Relaxed structures from a DFT study of an O vacancy near the interface of HfO2/SiO2 on Si0.75Ge0.25(001) strained to Si

They can include metastable forms and reference structures, such as a clean host or a free molecule. Learned potentials proposed many of the starting structures, and made any amorphous part.

A reaction's end (Ge22H5Hf33O129Si100, charge +1), relaxed in r2SCAN:
289
Lattice="10.8885 0 0 0 10.8885 0 1.0626 -0.3853 38.1647" pbc="T T T"
O 2.838 2.764 0.087
O 8.306 8.134 0.137
Si 4.045 3.86 0.222
Si 9.473 9.267 0.202
Si 1.589 1.747 0.323
Si 1.993 7.053 0.292
Si 4.063 9.387 0.277
Si 7.2 6.977 0.399
Si 7.499 1.799 0.484
Si 9.137 3.569 0.483
Ge 2.82 0.054 1.539
Si 0.238 8.133 1.501
Si 8.509 0.048 1.635
Si 5.672 2.77 1.608
Si 3.066 5.503 1.638
Ge 5.581 8.176 1.625
Ge 8.296 5.385 1.732
Ge 0.06 2.75 1.761
Si 4.287 1.37 2.935
Ge 1.55 4.207 2.992
Si 9.8 6.784 2.961
Si 1.514 9.518 2.968
Ge 7.011 9.609 2.965
Si 6.91 4.087 3.134
Si 4.33 6.804 3.109
Si 9.761 1.291 3.173
Ge 8.391 8.153 4.344
Si 5.604 0.035 4.37
Ge 2.922 2.73 4.352
Si 8.34 2.709 4.426
Si 0.193 5.501 4.432
Si 2.905 8.196 4.367
Si 5.645 5.47 4.513
Si 0.252 10.839 4.467
Si 6.968 1.361 5.748
Si 1.581 1.363 5.804
Si 4.249 4.101 5.776
Si 9.728 4.09 5.779
Si 1.557 6.848 5.751
Si 7.034 6.826 5.83
Si 4.277 9.544 5.768
Si 9.731 9.513 5.765
Ge 8.347 -0.006 7.129
Ge 5.601 2.712 7.134
Si 2.957 0.036 7.167
Si 0.2 2.726 7.162
Ge 2.896 5.474 7.153
Si 8.405 5.465 7.175
Ge 11.057 8.143 7.161
Si 5.644 8.191 7.171
Si 9.725 1.356 8.522
Si 1.54 4.1 8.548
Ge 6.987 4.107 8.536
Si 4.297 6.811 8.544
Ge 1.552 9.561 8.537
Si 4.287 1.37 8.582
Si 9.722 6.795 8.599
Si 7.002 9.534 8.562
Si 5.686 0.035 9.933
Si 11.023 -0.008 9.914
Ge 8.339 2.675 9.943
Si 2.941 2.785 9.902
Si 5.616 5.456 9.936
Si 8.352 8.177 9.94
Si 11.102 5.449 9.952
Ge 2.93 8.161 9.953
Si 1.544 1.387 11.132
Si 9.7 4.092 11.25
Si 6.968 6.817 11.274
Si 4.34 9.568 11.255
Si 6.991 1.333 11.423
Si 4.302 4.106 11.362
Si 1.55 6.802 11.365
Si 9.681 9.529 11.359
Ge 2.944 0.095 12.509
Ge 11.048 2.659 12.532
Si 2.986 5.52 12.73
Ge 8.333 5.451 12.65
Ge 5.659 8.208 12.704
Si 11.054 8.165 12.718
Si 8.321 -0.056 12.821
Si 5.646 2.735 12.787
Ge 1.541 4.073 13.89
Si 1.634 9.58 13.88
Si 9.768 1.308 14.043
Si 4.273 1.318 14.081
Si 9.668 6.81 14.097
Si 7.024 4.095 14.172
Si 4.276 6.921 14.195
Ge 6.984 9.467 14.361
Si 2.627 2.498 15.22
Si 10.894 5.204 15.248
Si 0.539 0.189 15.286
Si 8.736 2.931 15.338
Si 6.155 5.986 15.313
Si 3.226 8.771 15.387
Si 5.035 10.414 15.426
Si 8.023 7.619 15.604
O 1.56 1.382 15.763
O 9.827 4.068 15.833
H 0.776 5.837 16.341
O 3.09 3.315 16.558
O 8.208 2.128 16.667
O 11.125 10.263 16.678
H 5.295 -0.042 16.829
O 2.4 8.633 16.842
O 5.256 5.646 16.944
H 4.381 6.06 16.867
O 8.601 7.798 17.153
Si 1.171 9.362 17.669
O 6.551 3.636 17.869
Si 7.884 2.7 18.145
Si 2.61 3.348 18.105
O 1.102 3.963 18.238
O 10.025 5.847 18.177
Si 5.398 4.635 18.336
O 11.043 8.254 18.27
Si 9.658 7.415 18.35
O 2.718 1.882 18.743
O 9.255 3.41 18.66
O 3.876 4.242 18.705
Si 10.524 4.445 18.835
O 1.852 10.26 18.834
O 7.328 1.585 19.149
O 6.018 5.534 19.493
Si 2.048 0.748 19.69
O 8.934 7.685 19.797
O 0.575 1.331 20.063
O 6.66 10.093 20.144
Si 7.505 0.581 20.412
O 10.751 4.697 20.396
O 9.116 0.335 20.514
O 2.92 0.541 21.024
Si 6.421 5.175 21.039
Si 10.374 1.06 21.208
O 7.854 4.5 21.263
Si 9.19 7.982 21.381
Hf 6.005 8.822 21.498
O 5.288 4.145 21.601
O 6.408 6.664 21.685
O 10.385 8.938 21.672
O 7.081 1.214 21.823
O 3.265 5.748 21.81
Hf 9.741 4.469 22.024
O 4.154 8.218 21.982
O 10.028 2.428 22.075
O 9.324 6.582 22.246
O 7.873 8.587 22.226
O 2.865 3.126 22.315
O 1.558 7.688 22.284
Si 3.89 4.357 22.361
O 10.987 0.263 22.481
Si 3.025 7.183 22.509
O 5.37 10.292 22.743
Hf 3.158 1.02 22.947
O 11.312 4.823 23.313
Hf 0.687 9.218 23.255
O 2.575 9.942 23.433
Hf 7.597 6.661 23.525
Hf 6.581 0.85 23.718
O 4.905 1.959 23.752
O 1.586 1.794 23.869
O 3.836 4.6 24.009
O 6.48 5.021 23.961
Hf 10.432 1.52 24.127
O 8.872 4.869 24.12
O 8.409 1.979 24.171
O 3.359 7.215 24.183
O 5.883 7.634 24.192
Hf 1.848 3.81 24.341
Hf 4.429 9.202 24.304
O 11.477 7.817 24.797
Hf 10.44 6.029 24.913
O 10.639 10.58 24.886
O 8.752 7.464 24.964
Hf 5.045 5.925 25.136
O 6.221 10.145 25.055
O 3.714 0.323 25.204
Hf 7.503 3.608 25.171
O 11.006 3.061 25.411
O 1.389 5.469 25.635
O 6.583 1.668 25.713
Hf 4.546 2.192 25.891
O 2.718 2.994 26.054
O 5.587 4.009 26.067
Hf 2.16 7.309 26.169
O 3.718 8.765 26.193
O 6.711 6.26 26.465
O 3.767 6.022 26.658
O 8.6 9.765 26.689
O 9.8 5.988 26.78
Hf 6.812 -0.259 26.931
Hf 10.52 10.41 26.948
O 1.453 0.765 26.998
Hf 8.3 7.584 26.961
O 1.277 9.105 27.023
O 7.997 3.75 27.059
Hf 3.013 10.464 27.069
O 9.922 1.444 27.182
Hf 0.936 2.703 27.323
O 4.692 0.866 27.505
O 6.497 8.794 27.715
Hf 6.511 4.906 28.046
O 1.95 6.895 28.225
O 9.968 7.937 28.19
O 7.267 1.121 28.352
O 10.388 3.901 28.36
Hf 8.875 2.482 28.536
O 2.244 3.776 28.472
O 4.91 3.644 28.583
Hf 3.376 5.459 28.647
O 8.019 6.165 28.704
Hf 9.952 5.84 28.922
O 5.225 6.369 28.998
O 2.764 9.714 29.023
O 10.622 10.325 29.027
Hf 0.832 8.5 29.138
Hf 5.599 1.871 29.363
O 0.923 1.855 29.495
O 7.298 3.462 29.556
Hf 5.763 8.309 29.55
O 5.41 10.466 29.808
O 3.73 1.495 30.047
O 11.074 6.921 30.272
O 9.277 1.871 30.427
Hf 2.354 2.955 30.357
O 2.91 5.096 30.532
O 7.38 8.186 30.525
Hf 10.898 0.478 30.742
Hf 3.61 10.35 30.676
O 9.534 4.659 30.89
O 4.397 8.454 31.042
O 0.91 9.349 31.043
O 5.847 2.497 31.39
Hf 7.926 3.233 31.552
O 1.944 0.847 31.751
O 1.049 3.679 31.802
Si 10.572 4.494 32.11
Si 7.706 8.39 32.095
O 3.495 3.366 32.225
O 7.067 4.917 32.224
Hf 11.159 7.857 32.302
O 9.876 0.081 32.429
O 2.387 7.2 32.415
O 9.167 7.827 32.361
O 7.457 9.939 32.461
Hf 2.51 5.172 32.613
Si 4.828 2.589 32.667
O 7.799 1.692 32.78
O 11.229 5.801 32.78
O 3.206 9.825 32.85
O 6.492 7.578 32.909
O 4.259 1.102 33.032
Si 8.402 0.232 33.073
Si 2.744 0.464 33.141
O 4.715 5.93 33.09
Hf 4.047 7.939 33.118
O 9.746 3.573 33.204
Si 6.365 5.924 33.24
O 5.434 3.308 34
O 11.191 8.709 34.092
O 1.918 0.769 34.457
O 2.43 5.173 34.574
O 8.255 0.048 34.697
O 7.175 5.823 34.654
Si 9.967 3.419 34.867
O 3.407 7.586 34.974
O 11.496 2.872 35.205
O 8.777 2.491 35.409
O 9.629 4.899 35.41
O 9.25 7.455 35.397
O 3.479 2.53 35.479
Si 5.105 2.783 35.526
Si 10.749 8.121 35.52
Si 1.945 1.951 35.577
Si 8.479 6.044 35.608
Si 2.429 6.424 35.596
Si 7.795 1.223 35.705
O 6.183 1.55 35.661
O 11.811 6.957 35.881
O 5.439 3.775 36.782
O 10.808 9.194 36.772
O 1.848 1.261 37.042
O 2.837 5.848 37.067
O 7.866 5.966 37.112
O 8.115 0.757 37.211
H 5.78 9.576 37.237
H 10.702 3.624 37.333
O 4.008 7.906 37.972

A reaction's end (Ge22H5Hf33O129Si100, charge +1), relaxed in r2SCAN:
289
Lattice="10.8885 0 0 0 10.8885 0 1.0626 -0.3853 38.1647" pbc="T T T"
O 2.838 2.768 0.094
O 8.304 8.139 0.142
Si 4.045 3.863 0.22
Si 9.472 9.271 0.199
Si 1.589 1.749 0.322
Si 1.993 7.056 0.289
Si 4.065 9.39 0.276
Si 7.201 6.979 0.398
Si 7.499 1.803 0.482
Si 9.139 3.573 0.482
Ge 2.822 0.057 1.538
Si 0.238 8.136 1.497
Si 8.511 0.053 1.633
Si 5.673 2.773 1.606
Si 3.067 5.507 1.636
Ge 5.581 8.177 1.625
Ge 8.298 5.388 1.732
Ge 0.06 2.752 1.761
Si 4.288 1.375 2.933
Ge 1.55 4.212 2.989
Si 9.802 6.789 2.959
Si 1.513 9.522 2.964
Ge 7.011 9.614 2.961
Si 6.909 4.091 3.132
Si 4.329 6.807 3.109
Si 9.759 1.294 3.173
Ge 2.923 2.736 4.349
Ge 8.392 8.16 4.341
Si 5.605 0.039 4.367
Si 8.337 2.714 4.424
Si 0.194 5.505 4.429
Si 2.903 8.2 4.365
Si 0.252 -0.046 4.464
Si 5.643 5.472 4.511
Si 6.967 1.365 5.747
Si 1.557 6.852 5.749
Si 1.58 1.368 5.798
Si 4.248 4.103 5.778
Si 9.726 4.095 5.775
Si 7.033 6.831 5.82
Si 4.276 9.548 5.763
Si 9.732 9.519 5.766
Ge 8.348 0.002 7.129
Ge 5.6 2.713 7.136
Si 2.957 0.042 7.16
Si 0.199 2.731 7.154
Ge 2.895 5.479 7.154
Si 8.401 5.471 7.166
Ge 11.058 8.146 7.162
Si 5.646 8.195 7.161
Si 9.726 1.368 8.52
Si 1.533 4.104 8.543
Ge 6.986 4.115 8.531
Si 4.303 6.816 8.538
Ge 1.556 9.567 8.534
Si 4.282 1.37 8.581
Si 9.714 6.799 8.592
Si 6.999 9.537 8.555
Si 5.681 0.028 9.929
Si 11.026 0.002 9.907
Ge 8.343 2.694 9.943
Si 2.936 2.79 9.896
Si 11.084 5.448 9.943
Si 5.617 5.461 9.935
Ge 2.945 8.171 9.947
Si 8.349 8.183 9.935
Si 1.542 1.395 11.131
Si 9.692 4.106 11.272
Si 1.546 6.805 11.326
Si 6.969 6.824 11.275
Si 9.68 9.54 11.347
Si 4.35 9.564 11.275
Si 6.987 1.34 11.4
Si 4.297 4.11 11.354
Ge 2.946 0.104 12.507
Ge 11.044 2.661 12.539
Si 2.953 5.518 12.7
Ge 8.316 5.47 12.677
Ge 5.657 8.178 12.729
Si 11.085 8.188 12.68
Si 8.33 -0.027 12.8
Si 5.638 2.724 12.767
Ge 1.545 4.063 13.896
Si 1.631 9.602 13.88
Si 4.268 1.323 14.085
Si 9.76 1.322 14.058
Si 9.745 6.816 14.065
Si 7.007 4.074 14.16
Si 4.188 6.934 14.179
Ge 6.97 9.528 14.336
Si 2.628 2.496 15.241
Si 0.526 0.188 15.296
Si 10.913 5.2 15.261
Si 8.719 2.942 15.354
Si 5.76 5.692 15.373
Si 3.214 8.778 15.39
Si 5.02 10.42 15.438
H 7.043 6.775 15.551
Si 8.29 7.889 15.571
O 1.556 1.374 15.765
O 9.803 4.098 15.819
H 0.784 5.832 16.357
O 3.087 3.312 16.566
O 8.193 2.153 16.679
O 11.116 10.247 16.681
H 5.293 -0.039 16.838
O 2.404 8.655 16.838
O 5.292 5.57 16.916
O 8.73 7.916 17.144
Si 1.197 9.382 17.683
O 6.517 3.578 17.986
Si 2.625 3.391 18.123
Si 7.874 2.702 18.177
O 1.098 3.984 18.233
O 10.029 5.873 18.177
Si 5.384 4.688 18.287
O 11.108 8.267 18.331
Si 9.72 7.444 18.388
O 9.256 3.43 18.656
O 3.876 4.261 18.728
O 2.714 1.919 18.756
Si 10.525 4.46 18.837
O 1.883 10.299 18.819
O 7.402 1.519 19.142
O 6.007 5.576 19.472
Si 2.057 0.778 19.693
O 8.955 7.705 19.807
O 0.572 1.332 20.063
O 6.675 10.063 20.145
Si 7.53 0.543 20.422
O 10.747 4.713 20.399
O 9.137 0.283 20.556
O 2.924 0.551 21.027
Si 6.412 5.183 21
Si 10.387 1.047 21.218
O 7.849 4.51 21.244
Si 9.189 7.985 21.403
Hf 6.002 8.802 21.496
O 5.29 4.153 21.59
O 6.406 6.659 21.687
O 10.38 8.94 21.705
O 7.09 1.193 21.82
O 3.255 5.743 21.817
Hf 9.728 4.461 22.02
O 4.151 8.213 22.008
O 10.025 2.418 22.074
O 9.322 6.577 22.25
O 7.867 8.581 22.237
O 2.867 3.123 22.316
O 1.554 7.686 22.296
Si 3.893 4.354 22.353
O 11.024 0.267 22.488
Si 3.018 7.175 22.52
O 5.377 10.279 22.743
Hf 3.157 1.019 22.949
O 11.305 4.814 23.311
Hf 0.693 9.219 23.271
O 2.581 9.941 23.44
Hf 7.589 6.642 23.522
Hf 6.582 0.839 23.713
O 4.907 1.95 23.748
O 1.592 1.798 23.882
O 3.841 4.591 24.007
O 6.477 5.005 23.973
Hf 10.436 1.522 24.129
O 8.868 4.858 24.116
O 8.411 1.97 24.173
O 3.352 7.203 24.195
O 5.88 7.618 24.2
Hf 1.85 3.813 24.339
Hf 4.432 9.191 24.3
O 11.472 7.814 24.809
Hf 10.437 6.023 24.909
O 10.64 10.581 24.89
O 8.745 7.452 24.961
Hf 5.04 5.914 25.142
O 6.22 10.137 25.057
O 3.714 0.322 25.21
Hf 7.503 3.597 25.175
O 11.004 3.061 25.415
O 1.386 5.466 25.634
O 6.583 1.661 25.712
Hf 4.544 2.187 25.887
O 2.718 2.996 26.057
O 5.587 4.001 26.08
Hf 2.158 7.305 26.172
O 3.716 8.761 26.194
O 6.706 6.256 26.473
O 3.763 6.015 26.664
O 8.601 9.759 26.687
O 9.796 5.982 26.778
Hf 6.814 -0.262 26.928
Hf 10.52 10.407 26.95
O 1.453 0.763 27.003
Hf 8.299 7.577 26.957
O 1.277 9.104 27.026
O 7.997 3.745 27.064
Hf 3.014 10.461 27.068
O 9.922 1.441 27.184
Hf 0.937 2.702 27.321
O 4.69 0.87 27.509
O 6.497 8.794 27.718
Hf 6.509 4.902 28.05
O 1.946 6.891 28.229
O 9.969 7.932 28.188
O 7.266 1.117 28.354
O 10.388 3.898 28.363
Hf 8.875 2.479 28.537
O 2.242 3.774 28.477
O 4.906 3.648 28.599
Hf 3.377 5.457 28.651
O 8.02 6.16 28.707
Hf 9.953 5.838 28.919
O 5.223 6.369 29.004
O 2.765 9.709 29.025
O 10.619 10.322 29.03
Hf 0.831 8.497 29.138
Hf 5.597 1.867 29.363
O 0.922 1.852 29.501
O 7.297 3.456 29.559
Hf 5.763 8.309 29.55
O 5.407 10.464 29.812
O 3.728 1.492 30.053
O 11.07 6.921 30.275
O 9.275 1.867 30.431
Hf 2.353 2.952 30.359
O 2.905 5.096 30.537
O 7.38 8.186 30.527
Hf 10.896 0.475 30.743
Hf 3.606 10.346 30.677
O 9.533 4.655 30.892
O 4.397 8.452 31.046
O 0.913 9.347 31.045
O 5.847 2.491 31.394
Hf 7.924 3.229 31.552
O 1.944 0.844 31.756
O 1.049 3.675 31.807
Si 10.571 4.491 32.111
Si 7.705 8.389 32.096
O 3.495 3.364 32.228
O 7.067 4.914 32.227
Hf 11.157 7.854 32.299
O 9.876 0.078 32.434
O 2.386 7.198 32.418
O 9.165 7.827 32.365
O 7.455 9.937 32.466
Hf 2.508 5.17 32.613
Si 4.827 2.586 32.669
O 7.8 1.692 32.787
O 11.227 5.799 32.781
O 6.491 7.576 32.911
O 3.207 9.823 32.855
O 4.258 1.103 33.042
Si 8.402 0.231 33.075
Si 2.744 0.462 33.144
O 4.714 5.927 33.094
Hf 4.047 7.937 33.117
O 9.747 3.571 33.208
Si 6.364 5.923 33.24
O 5.434 3.308 34.002
O 11.193 8.706 34.092
O 1.918 0.768 34.461
O 2.427 5.171 34.577
O 8.254 0.047 34.7
O 7.174 5.823 34.656
Si 9.967 3.419 34.868
O 3.408 7.586 34.976
O 11.495 2.872 35.21
O 8.779 2.491 35.415
O 9.628 4.898 35.414
O 9.25 7.454 35.401
O 3.478 2.53 35.486
Si 5.105 2.784 35.526
Si 10.75 8.12 35.519
Si 1.945 1.952 35.578
Si 8.479 6.044 35.607
Si 2.428 6.424 35.595
Si 7.795 1.223 35.705
O 6.182 1.551 35.666
O 11.812 6.958 35.889
O 5.438 3.777 36.782
O 10.806 9.197 36.771
O 1.847 1.263 37.045
O 2.838 5.848 37.068
O 7.866 5.966 37.113
O 8.113 0.757 37.213
H 5.783 9.579 37.238
H 10.707 3.632 37.336
O 4.008 7.91 37.974

A reaction's end (Ge22H5Hf33O129Si100, charge +1), relaxed in r2SCAN:
289
Lattice="10.8885 0 0 0 10.8885 0 1.0626 -0.3853 38.1647" pbc="T T T"
O 2.831 2.768 0.086
O 8.298 8.138 0.134
Si 4.039 3.862 0.221
Si 9.466 9.27 0.201
Si 1.583 1.749 0.323
Si 1.986 7.055 0.293
Si 4.055 9.389 0.273
Si 7.195 6.979 0.397
Si 7.493 1.801 0.484
Si 9.13 3.572 0.481
Ge 2.814 0.056 1.536
Si 0.23 8.135 1.499
Si 8.503 0.051 1.634
Si 5.665 2.772 1.606
Si 3.06 5.505 1.637
Ge 5.573 8.178 1.621
Ge 8.29 5.388 1.73
Ge 0.053 2.752 1.758
Si 4.279 1.374 2.932
Ge 1.541 4.21 2.989
Si 9.792 6.788 2.959
Si 1.506 9.522 2.965
Ge 7.002 9.612 2.96
Si 6.902 4.091 3.131
Si 4.322 6.808 3.106
Si 9.752 1.295 3.171
Ge 2.913 2.734 4.348
Ge 8.38 8.157 4.34
Si 5.596 0.038 4.365
Si 8.33 2.713 4.422
Si 0.185 5.504 4.428
Si 2.895 8.2 4.363
Si 0.243 -0.045 4.464
Si 5.636 5.474 4.509
Si 6.957 1.365 5.743
Si 1.548 6.852 5.746
Si 1.571 1.368 5.799
Si 4.239 4.105 5.771
Si 9.718 4.095 5.775
Si 7.023 6.831 5.824
Si 4.267 9.548 5.763
Si 9.72 9.518 5.761
Ge 8.336 0 7.124
Ge 5.589 2.715 7.128
Ge 2.886 5.478 7.148
Si 2.947 0.041 7.161
Si 11.079 2.732 7.156
Si 8.393 5.469 7.168
Ge 11.045 8.145 7.155
Si 5.632 8.195 7.165
Si 9.713 1.364 8.515
Si 1.529 4.105 8.543
Ge 6.973 4.112 8.527
Si 4.286 6.815 8.539
Ge 1.54 9.565 8.527
Si 4.273 1.376 8.578
Si 9.709 6.799 8.592
Si 6.988 9.541 8.555
Si 5.672 0.039 9.926
Si 11.015 0 9.903
Ge 8.327 2.685 9.936
Si 2.929 2.793 9.899
Si 5.602 5.457 9.929
Si 11.088 5.454 9.944
Ge 2.915 8.164 9.944
Si 8.338 8.182 9.929
Si 1.53 1.394 11.126
Si 9.689 4.099 11.246
Si 4.322 9.573 11.246
Si 6.957 6.819 11.261
Si 9.67 9.537 11.341
Si 6.972 1.348 11.411
Si 4.288 4.112 11.362
Si 1.536 6.803 11.357
Ge 2.93 0.102 12.502
Ge 11.03 2.66 12.529
Ge 8.308 5.446 12.644
Si 2.967 5.526 12.729
Ge 5.604 8.169 12.682
Si 11.049 8.184 12.701
Si 8.319 -0.035 12.793
Si 5.64 2.748 12.788
Ge 1.531 4.066 13.885
Si 1.616 9.595 13.877
Si 4.258 1.327 14.073
Si 9.742 1.324 14.05
Si 9.681 6.807 14.073
Si 6.994 4.129 14.179
Si 4.247 6.91 14.211
Ge 6.943 9.493 14.285
Si 2.612 2.495 15.229
Si 10.887 5.197 15.243
Si 0.513 0.194 15.283
Si 8.699 2.955 15.335
Si 6.021 5.921 15.429
Si 7.891 7.559 15.4
Si 3.209 8.756 15.367
Si 5.007 10.406 15.401
O 1.543 1.374 15.767
O 9.806 4.082 15.831
H 0.761 5.846 16.331
O 3.084 3.311 16.55
O 8.176 2.158 16.666
O 11.095 10.257 16.678
H 5.31 -0.068 16.802
O 2.392 8.657 16.828
O 5.426 5.663 16.939
O 8.561 7.905 17.26
H 8.02 8.619 17.634
Si 1.194 9.399 17.658
O 6.529 3.586 18.025
Si 2.652 3.413 18.106
Si 7.875 2.694 18.167
O 1.114 3.997 18.235
O 10.01 5.859 18.154
Si 5.422 4.739 18.267
O 11.079 8.278 18.301
Si 9.75 7.404 18.459
O 9.268 3.408 18.654
O 3.9 4.309 18.679
O 2.738 1.947 18.766
Si 10.532 4.438 18.826
O 1.871 10.314 18.805
O 7.42 1.488 19.12
O 6.025 5.598 19.492
Si 2.07 0.794 19.679
O 8.968 7.697 19.847
O 0.587 1.351 20.06
O 6.725 10.02 20.125
Si 7.553 0.524 20.408
O 10.732 4.739 20.383
O 9.162 0.278 20.545
O 2.933 0.548 21.014
Si 6.423 5.186 21.01
Si 10.405 1.051 21.213
O 7.861 4.513 21.259
Si 9.2 7.991 21.452
Hf 6.013 8.794 21.509
O 5.3 4.157 21.597
O 6.431 6.662 21.705
O 10.395 8.947 21.711
O 7.101 1.164 21.807
O 3.254 5.738 21.819
Hf 9.74 4.46 22.021
O 4.161 8.2 21.984
O 10.035 2.421 22.068
O 2.878 3.118 22.31
O 9.339 6.58 22.28
O 1.563 7.689 22.296
O 7.879 8.589 22.267
Si 3.9 4.352 22.353
O 11.041 0.272 22.484
Si 3.028 7.174 22.517
O 5.383 10.272 22.741
Hf 3.168 1.019 22.935
O 11.315 4.809 23.311
Hf 0.712 9.224 23.28
O 2.599 9.939 23.435
Hf 7.594 6.635 23.544
Hf 6.596 0.832 23.709
O 4.918 1.94 23.742
O 1.607 1.795 23.88
O 3.848 4.586 24.007
O 6.483 4.997 23.978
Hf 10.448 1.52 24.128
O 8.877 4.853 24.124
O 8.42 1.964 24.166
O 3.364 7.206 24.191
O 5.885 7.616 24.206
Hf 1.859 3.809 24.342
Hf 4.44 9.195 24.314
O 11.484 7.814 24.81
Hf 10.446 6.023 24.911
O 10.653 10.58 24.888
O 8.758 7.453 24.971
Hf 5.045 5.908 25.145
O 6.234 10.136 25.053
O 3.727 0.311 25.214
Hf 7.51 3.59 25.178
O 11.015 3.055 25.414
O 1.396 5.464 25.633
O 6.592 1.657 25.708
Hf 4.551 2.18 25.884
O 2.728 2.992 26.058
O 5.593 3.994 26.082
Hf 2.166 7.302 26.178
O 3.725 8.757 26.202
O 6.717 6.251 26.47
O 3.77 6.011 26.665
O 8.611 9.759 26.689
O 9.81 5.981 26.781
Hf 6.826 -0.263 26.93
O 1.463 0.76 27.003
Hf 8.308 7.576 26.965
O 1.286 9.102 27.029
Hf 10.529 10.406 26.953
O 8.005 3.741 27.065
Hf 3.022 10.459 27.078
O 9.93 1.439 27.184
Hf 0.945 2.698 27.326
O 4.699 0.871 27.509
O 6.506 8.793 27.717
Hf 6.519 4.9 28.052
O 1.956 6.889 28.232
O 9.976 7.931 28.192
O 7.273 1.116 28.352
O 10.397 3.895 28.362
Hf 8.885 2.476 28.541
O 2.251 3.771 28.477
O 4.914 3.651 28.604
Hf 3.387 5.452 28.657
O 8.028 6.158 28.707
Hf 9.962 5.833 28.923
O 5.233 6.369 29.002
O 2.771 9.709 29.032
O 10.627 10.32 29.029
Hf 0.838 8.494 29.143
Hf 5.604 1.868 29.365
O 0.927 1.849 29.498
O 7.306 3.454 29.559
Hf 5.769 8.309 29.552
O 5.417 10.465 29.811
O 3.735 1.492 30.05
O 11.08 6.915 30.275
O 9.283 1.865 30.432
Hf 2.358 2.95 30.361
O 2.91 5.093 30.537
O 7.385 8.182 30.526
Hf 10.902 0.472 30.747
Hf 3.618 10.348 30.682
O 9.539 4.654 30.889
O 4.404 8.452 31.046
O 0.911 9.344 31.048
O 5.851 2.492 31.393
Hf 7.93 3.228 31.556
O 1.948 0.842 31.753
O 1.052 3.672 31.807
Si 10.574 4.488 32.111
Si 7.709 8.383 32.097
O 3.498 3.36 32.228
O 7.068 4.912 32.223
Hf 11.161 7.851 32.306
O 9.879 0.076 32.433
O 2.39 7.195 32.417
O 9.169 7.82 32.363
O 7.461 9.932 32.464
Hf 2.512 5.167 32.618
Si 4.831 2.584 32.669
O 7.801 1.686 32.782
O 11.231 5.795 32.782
O 6.493 7.572 32.909
O 3.208 9.82 32.853
O 4.262 1.097 33.033
Si 8.404 0.226 33.076
Si 2.746 0.459 33.144
O 4.716 5.924 33.092
Hf 4.049 7.933 33.121
O 9.744 3.57 33.203
Si 6.366 5.919 33.239
O 5.436 3.304 34.001
O 11.192 8.708 34.092
O 1.918 0.766 34.458
O 2.43 5.169 34.579
O 8.255 0.044 34.699
O 7.175 5.818 34.653
Si 9.966 3.416 34.867
O 3.408 7.582 34.975
O 11.494 2.869 35.203
O 8.775 2.488 35.409
O 9.628 4.896 35.41
O 9.249 7.452 35.395
O 3.477 2.527 35.478
Si 5.104 2.781 35.527
Si 10.748 8.12 35.52
Si 1.944 1.949 35.577
Si 8.479 6.042 35.607
Si 2.428 6.422 35.599
Si 7.793 1.22 35.705
O 6.18 1.547 35.661
O 11.81 6.956 35.882
O 5.436 3.775 36.781
O 10.804 9.195 36.771
O 1.843 1.26 37.041
O 2.833 5.846 37.069
O 7.864 5.965 37.11
O 8.111 0.756 37.212
H 5.77 9.578 37.233
H 10.695 3.626 37.331
O 3.999 7.909 37.971
